Relaxed structures: Im-3m K(100) on Fm-3m La(100)

1 cell of K(100) on 2 of La(100), with [010] along [001]; the film is strained by −0.9% and −0.9% in the plane and +2.3% along its normal. The learned potential PET-MAD placed the film on the substrate, for up to three pairs of terminations. DFT then relaxed up to 6 Å on each side of the interface, with the rest of the substrate held and the rest of the film rigid, and the same atoms of each slab alone.

The interface (K5La10), relaxed in r2SCAN+rVV10:
15
Lattice="3.7156 3.7156 0 -3.7156 3.7156 0 0 0 38.4" pbc="T T F"
La 0.005 3.695 7.15
La 0.005 7.411 7.15
La -1.851 5.562 9.499
La 1.865 5.562 9.499
La 0 0 12.216
La 0 3.716 12.216
La -1.852 1.865 14.737
La -1.852 5.572 14.822
La 0.008 0.009 17.222
La 0.01 3.713 17.217
K -1.772 5.547 20.559
K -1.752 1.828 22.959
K -1.748 5.53 25.832
K -1.736 1.811 28.49
K -1.716 5.529 31.278

The strained slab of Im-3m K(100) alone (K5), relaxed in r2SCAN+rVV10:
5
Lattice="3.7156 3.7156 0 -3.7156 3.7156 0 0 0 24" pbc="T T F"
K -1.703 5.506 6.549
K -1.723 1.786 9.335
K -1.735 5.505 12.004
K -1.723 1.786 14.663
K -1.703 5.503 17.451
